Relaxed structures from a DFT study of B on Ga's site next to Zn on Ga's site in GaN (P63mc)

They can include metastable forms, forms that only their symmetry keeps from distorting, and reference structures, such as a clean host or a free molecule. Many lattices were held, and may come from another functional. Learned potentials proposed many of the starting structures, and made any amorphous part.

A supercell with the defect (1 B, 34 Ga, 36 N and 1 Zn atoms, charge -1), relaxed in r2SCAN:
72
Lattice="-7.9599 2.7574 5.1846 7.9599 -2.7574 5.1846 4.7759 8.2721 5.1846" pbc="T T T"
N -0.016 1.828 1.955
Ga 1.601 0.894 2.516
Ga -1.611 0.92 2.603
N 6.348 -1.839 4.543
N 1.578 0.912 4.504
N -3.133 3.656 4.516
N -1.645 0.917 4.561
N 4.778 0.914 4.566
N 0.023 3.672 4.553
N 3.217 3.714 4.563
Ga 4.755 -0.929 5.183
Ga -0.013 1.823 5.183
Ga 3.171 1.845 5.181
Ga 6.389 1.808 5.185
Ga -3.271 1.874 5.18
Ga -1.598 4.577 5.183
Ga 1.607 4.603 5.192
Ga 4.829 4.631 5.19
Ga 3.259 7.362 5.185
N 6.356 7.352 6.865
N 4.743 -0.936 7.148
N -3.19 1.842 7.133
N 6.376 1.833 7.135
N -1.584 4.585 7.146
N 1.589 4.604 7.143
N 4.787 4.585 7.137
N 7.961 4.596 7.139
N 0 7.378 7.148
N 3.184 7.354 7.135
N 0.015 1.815 7.151
N 3.156 1.825 7.153
N -4.775 4.6 7.205
Ga 4.806 6.447 7.708
Ga 7.922 6.459 7.699
Ga -1.601 0.92 7.773
Ga 4.772 0.919 7.785
Ga 7.967 0.908 7.779
Ga -3.198 3.686 7.783
Ga 0.01 3.659 7.781
Ga 3.184 3.675 7.797
Ga 6.374 3.668 7.787
Ga 9.561 3.681 7.777
Ga -4.771 6.426 7.777
Ga -1.589 6.428 7.767
Ga 1.59 6.444 7.783
Ga -0.051 9.218 7.83
Ga 1.591 0.857 7.852
N 0.027 3.616 9.737
N 3.172 3.717 9.721
N 6.384 3.676 9.743
N 9.597 3.691 9.737
N -1.578 6.411 9.723
N 4.783 6.443 9.679
N 7.941 6.443 9.672
N 1.555 6.479 9.741
N 1.529 0.595 9.805
N -2.969 9.293 9.818
N -0.242 9.321 9.814
Ga 6.36 7.357 10.345
Ga 0.038 1.743 10.371
Zn 3.144 1.779 10.372
Ga 1.596 4.598 10.367
Ga 4.762 4.592 10.36
Ga 7.976 4.614 10.363
Ga 3.187 7.346 10.366
Ga -0.05 7.415 10.372
B -1.619 10.12 10.351
N 1.592 4.6 12.327
N 4.782 4.616 12.336
N 3.209 7.34 12.337
N 6.364 7.346 12.277
Ga 4.821 6.451 13.013

A supercell with the defect (1 B, 34 Ga, 36 N and 1 Zn atoms, charge -1), relaxed in HSE06:
72
Lattice="-7.9599 2.7574 5.1846 7.9599 -2.7574 5.1846 4.7759 8.2721 5.1846" pbc="T T T"
N -0.017 1.827 1.956
Ga 1.601 0.895 2.515
Ga -1.612 0.92 2.603
N 6.347 -1.84 4.543
N 1.578 0.911 4.505
N -3.125 3.652 4.514
N -1.644 0.916 4.561
N 4.778 0.914 4.568
N 0.025 3.672 4.554
N 3.218 3.715 4.565
Ga 4.755 -0.929 5.183
Ga -0.013 1.823 5.182
Ga 3.172 1.844 5.18
Ga 6.389 1.808 5.185
Ga -3.27 1.875 5.18
Ga -1.597 4.577 5.182
Ga 1.608 4.604 5.191
Ga 4.83 4.63 5.191
Ga 3.258 7.363 5.185
N 6.356 7.351 6.865
N 4.743 -0.937 7.149
N -3.19 1.842 7.134
N 6.377 1.833 7.136
N -1.584 4.585 7.147
N 1.588 4.605 7.143
N 4.787 4.586 7.137
N 7.961 4.596 7.139
N -0.001 7.378 7.149
N 3.184 7.354 7.135
N 0.013 1.815 7.152
N 3.156 1.825 7.155
N -4.774 4.6 7.215
Ga 4.805 6.446 7.706
Ga 7.923 6.458 7.696
Ga -1.601 0.92 7.772
Ga 4.773 0.918 7.785
Ga 7.967 0.908 7.779
Ga -3.197 3.686 7.784
Ga 0.01 3.659 7.78
Ga 3.183 3.676 7.796
Ga 6.374 3.668 7.786
Ga 9.561 3.68 7.776
Ga -4.77 6.427 7.778
Ga -1.589 6.428 7.768
Ga 1.59 6.444 7.782
Ga -0.052 9.218 7.828
Ga 1.589 0.856 7.851
N 0.027 3.616 9.738
N 3.173 3.727 9.718
N 6.384 3.677 9.743
N 9.597 3.691 9.737
N -1.579 6.411 9.724
N 4.783 6.445 9.679
N 7.94 6.443 9.673
N 1.554 6.48 9.741
N 1.523 0.593 9.803
N -2.969 9.292 9.818
N -0.243 9.321 9.814
Ga 6.36 7.357 10.344
Ga 0.035 1.741 10.371
Zn 3.147 1.779 10.372
Ga 1.596 4.598 10.366
Ga 4.762 4.594 10.358
Ga 7.976 4.615 10.362
Ga 3.186 7.347 10.364
Ga -0.051 7.414 10.372
B -1.62 10.117 10.352
N 1.592 4.6 12.328
N 4.782 4.616 12.337
N 3.209 7.341 12.337
N 6.364 7.345 12.276
Ga 4.822 6.452 13.011

A supercell with the defect (1 B, 34 Ga, 36 N and 1 Zn atoms, charge -1), relaxed in PBEsol:
72
Lattice="-7.9599 2.7574 5.1846 7.9599 -2.7574 5.1846 4.7759 8.2721 5.1846" pbc="T T T"
N -0.016 1.827 1.955
Ga 1.601 0.894 2.515
Ga -1.611 0.92 2.603
N 6.348 -1.839 4.542
N 1.578 0.912 4.502
N -3.136 3.658 4.516
N -1.646 0.917 4.56
N 4.777 0.914 4.566
N 0.023 3.672 4.553
N 3.218 3.715 4.563
Ga 4.755 -0.93 5.184
Ga -0.014 1.823 5.183
Ga 3.171 1.844 5.181
Ga 6.389 1.807 5.186
Ga -3.273 1.875 5.18
Ga -1.599 4.576 5.182
Ga 1.607 4.603 5.192
Ga 4.829 4.631 5.191
Ga 3.26 7.362 5.184
N 6.356 7.351 6.859
N 4.742 -0.936 7.149
N -3.19 1.842 7.133
N 6.376 1.833 7.135
N -1.584 4.585 7.145
N 1.588 4.604 7.143
N 4.787 4.585 7.137
N 7.961 4.595 7.139
N 0 7.378 7.148
N 3.184 7.354 7.135
N 0.015 1.815 7.151
N 3.155 1.825 7.152
N -4.775 4.6 7.202
Ga 4.807 6.447 7.707
Ga 7.922 6.459 7.698
Ga -1.601 0.921 7.773
Ga 4.772 0.92 7.785
Ga 7.967 0.908 7.78
Ga -3.198 3.686 7.783
Ga 0.01 3.659 7.781
Ga 3.183 3.675 7.797
Ga 6.374 3.668 7.786
Ga 9.562 3.68 7.776
Ga -4.77 6.426 7.777
Ga -1.588 6.429 7.768
Ga 1.591 6.444 7.783
Ga -0.052 9.218 7.831
Ga 1.591 0.858 7.855
N 0.026 3.616 9.737
N 3.172 3.714 9.722
N 6.385 3.676 9.743
N 9.598 3.691 9.736
N -1.578 6.411 9.723
N 4.783 6.443 9.678
N 7.94 6.443 9.672
N 1.555 6.479 9.741
N 1.531 0.594 9.806
N -2.963 9.296 9.82
N -0.248 9.324 9.817
Ga 6.36 7.357 10.346
Ga 0.04 1.742 10.37
Zn 3.142 1.779 10.372
Ga 1.596 4.597 10.366
Ga 4.761 4.592 10.36
Ga 7.976 4.614 10.363
Ga 3.187 7.347 10.365
Ga -0.05 7.415 10.372
B -1.618 10.116 10.355
N 1.592 4.6 12.327
N 4.781 4.616 12.336
N 3.21 7.34 12.337
N 6.364 7.346 12.277
Ga 4.822 6.452 13.014

A supercell with the defect (1 B, 34 Ga, 36 N and 1 Zn atoms, charge -1), relaxed in RPBE:
72
Lattice="-7.9599 2.7574 5.1846 7.9599 -2.7574 5.1846 4.7759 8.2721 5.1846" pbc="T T T"
N -0.018 1.827 1.956
Ga 1.601 0.891 2.513
Ga -1.612 0.92 2.604
N 6.348 -1.838 4.542
N 1.577 0.912 4.499
N -3.136 3.659 4.515
N -1.65 0.917 4.562
N 4.777 0.915 4.567
N 0.024 3.672 4.554
N 3.219 3.717 4.563
Ga 4.754 -0.93 5.184
Ga -0.015 1.822 5.182
Ga 3.169 1.846 5.179
Ga 6.39 1.806 5.185
Ga -3.277 1.875 5.179
Ga -1.599 4.576 5.183
Ga 1.608 4.604 5.192
Ga 4.83 4.631 5.19
Ga 3.263 7.361 5.184
N 6.356 7.351 6.851
N 4.741 -0.937 7.149
N -3.189 1.842 7.133
N 6.377 1.832 7.135
N -1.584 4.584 7.146
N 1.588 4.605 7.143
N 4.787 4.584 7.137
N 7.962 4.596 7.139
N 0.001 7.38 7.149
N 3.185 7.354 7.135
N 0.016 1.814 7.151
N 3.153 1.826 7.151
N -4.775 4.6 7.203
Ga 4.809 6.447 7.706
Ga 7.92 6.46 7.697
Ga -1.601 0.92 7.772
Ga 4.771 0.92 7.783
Ga 7.967 0.907 7.78
Ga -3.198 3.686 7.783
Ga 0.01 3.658 7.78
Ga 3.184 3.675 7.797
Ga 6.375 3.668 7.788
Ga 9.562 3.681 7.777
Ga -4.771 6.427 7.777
Ga -1.588 6.428 7.766
Ga 1.591 6.444 7.784
Ga -0.052 9.218 7.835
Ga 1.592 0.858 7.857
N 0.028 3.613 9.737
N 3.172 3.715 9.723
N 6.386 3.677 9.746
N 9.6 3.692 9.737
N -1.577 6.409 9.722
N 4.783 6.443 9.676
N 7.94 6.444 9.669
N 1.554 6.481 9.742
N 1.531 0.587 9.809
N -2.958 9.296 9.823
N -0.254 9.326 9.82
Ga 6.36 7.357 10.345
Ga 0.041 1.741 10.37
Zn 3.137 1.779 10.369
Ga 1.595 4.599 10.366
Ga 4.762 4.592 10.36
Ga 7.979 4.616 10.364
Ga 3.188 7.345 10.366
Ga -0.05 7.418 10.371
B -1.619 10.114 10.356
N 1.591 4.6 12.327
N 4.782 4.618 12.337
N 3.212 7.339 12.338
N 6.364 7.346 12.275
Ga 4.823 6.452 13.018

A supercell with the defect (1 B, 76 Ga, 78 N and 1 Zn atoms, charge -1), relaxed in r2SCAN:
156
Lattice="11.1438 -2.7574 5.1846 -1.592 -8.2721 10.3692 6.3679 -5.5148 -10.3692" pbc="T T T"
N 7.957 -6.432 -8.413
Ga 6.361 -7.355 -7.776
N 6.355 -7.355 -5.815
N 9.548 -7.353 -5.829
N 12.733 -7.356 -5.813
N 4.788 -4.595 -5.82
Ga 6.37 -9.196 -5.171
Ga 4.742 -6.436 -5.19
Ga 7.961 -6.443 -5.166
Ga 11.133 -6.443 -5.157
N 9.548 -9.199 -3.272
N 6.391 -9.201 -3.208
N 12.708 -9.204 -3.215
N 15.907 -9.192 -3.221
N 7.979 -6.456 -3.208
N 11.121 -6.451 -3.203
N 4.772 -6.439 -3.234
N 3.19 -3.677 -3.229
N 6.379 -3.687 -3.226
Ga 4.789 -10.11 -2.586
Ga 14.306 -10.111 -2.583
Ga 6.368 -7.353 -2.587
Ga 12.735 -7.353 -2.571
Ga 15.915 -7.35 -2.586
Ga 4.777 -4.598 -2.594
Ga 7.977 -4.613 -2.588
Ga 8.006 -10.087 -2.535
Ga 11.095 -10.082 -2.537
Ga 9.555 -7.418 -2.509
N 12.786 -7.376 -0.662
N 11.13 -4.569 -0.656
N 6.401 -12.83 -0.631
N 4.829 -10.103 -0.631
N 14.27 -10.113 -0.63
N 10.904 -9.98 -0.555
N 9.492 -7.681 -0.562
N 3.181 -7.355 -0.644
N 6.358 -7.355 -0.639
N 7.988 -4.657 -0.634
N 4.783 -4.599 -0.638
N 3.186 -1.836 -0.638
N 8.175 -10.005 -0.55
Ga 4.79 -11.942 0.004
Ga 8.009 -11.899 0.006
Ga 11.091 -11.88 0.001
Ga 14.313 -11.944 0.003
Ga 3.211 -9.19 -0.001
Ga 6.447 -9.181 0.002
B 9.529 -9.178 -0.017
Ga 12.646 -9.155 -0.004
Ga 8.007 -6.529 0.001
Zn 11.104 -6.499 0.002
Ga 4.776 -6.439 -0.001
Ga 14.313 -6.444 -0.005
Ga 3.187 -3.678 -0.001
Ga 6.394 -3.708 -0.004
Ga 9.564 -3.689 -0.003
Ga 1.602 -0.9 0.001
N 9.543 -9.193 1.68
N 12.728 -9.189 1.949
N 1.584 -6.442 1.941
N 9.554 -14.713 1.953
N 4.778 -11.951 1.957
N 7.966 -11.953 1.957
N 14.335 -11.952 1.958
N 11.139 -11.947 1.951
N 3.19 -9.192 1.954
N 6.372 -9.19 1.952
N 4.771 -6.437 1.953
N 7.956 -6.442 1.954
N 11.145 -6.432 2.019
N 3.183 -3.678 1.954
N 6.374 -3.682 1.951
N 9.55 -3.672 1.956
Ga 7.998 -10.09 2.522
Ga 11.105 -10.084 2.515
Ga 9.567 -7.384 2.514
Ga 6.373 -12.867 2.596
Ga 9.556 -12.875 2.596
Ga 12.735 -12.859 2.589
Ga 4.784 -10.111 2.591
Ga 14.316 -10.106 2.584
Ga 3.178 -7.352 2.595
Ga 6.367 -7.351 2.593
Ga 12.724 -7.343 2.585
Ga 1.582 -4.6 2.577
Ga 4.779 -4.598 2.587
Ga 7.969 -4.606 2.589
Ga 11.143 -4.609 2.588
Ga 3.182 -1.838 2.592
Ga 6.369 -1.845 2.599
N 14.336 -15.617 4.548
N 9.559 -12.879 4.548
N 12.752 -12.861 4.542
N 1.592 -10.109 4.544
N 4.781 -10.112 4.546
N 7.976 -10.102 4.498
N 11.125 -10.103 4.494
N 9.546 -7.372 4.507
N 6.36 -7.348 4.549
N 1.585 -4.596 4.532
N 4.776 -4.596 4.537
N 7.96 -4.595 4.55
N 6.376 -12.874 4.55
N 12.745 -7.356 4.551
N 3.182 -7.347 4.555
N 11.15 -4.574 4.556
Ga 12.737 -14.702 5.184
Ga 4.782 -11.955 5.188
Ga 7.968 -11.941 5.17
Ga 11.148 -11.94 5.168
Ga 3.181 -9.194 5.182
Ga 6.379 -9.192 5.169
Ga 9.552 -9.19 5.18
Ga 12.724 -9.197 5.164
Ga 1.587 -6.426 5.199
Ga 4.773 -6.424 5.2
Ga 7.968 -6.442 5.171
Ga 11.138 -6.434 5.152
Ga 3.18 -3.678 5.168
Ga 6.361 -3.684 5.2
Ga 9.552 -3.672 5.19
N 12.736 -14.704 7.13
N 7.958 -11.943 7.122
N 11.144 -11.949 7.121
N 3.188 -9.193 7.138
N 6.369 -9.186 7.129
N 9.551 -9.194 7.136
N 7.959 -6.436 7.132
N 11.136 -6.434 7.121
N 1.596 -6.413 7.162
N 4.769 -6.413 7.162
Ga 9.547 -12.873 7.793
Ga 12.733 -12.868 7.775
Ga 1.589 -10.112 7.774
Ga 4.782 -10.117 7.774
Ga 7.957 -10.112 7.781
Ga 11.141 -10.118 7.784
Ga 3.184 -7.356 7.781
Ga 9.55 -7.352 7.777
Ga 0.005 -7.348 7.78
Ga 6.362 -7.344 7.777
N 4.783 -10.128 9.729
N 7.939 -10.095 9.734
N 11.146 -10.107 9.738
N 3.187 -7.364 9.731
N 6.329 -7.312 9.735
N 9.545 -7.349 9.735
Ga 11.119 -11.97 10.365
Ga 3.191 -9.2 10.369
Ga 6.351 -9.169 10.371
Ga 9.545 -9.195 10.369
N 11.145 -11.942 12.327
N 6.363 -9.186 12.326
N 9.553 -9.19 12.325
Ga 7.96 -10.111 12.96
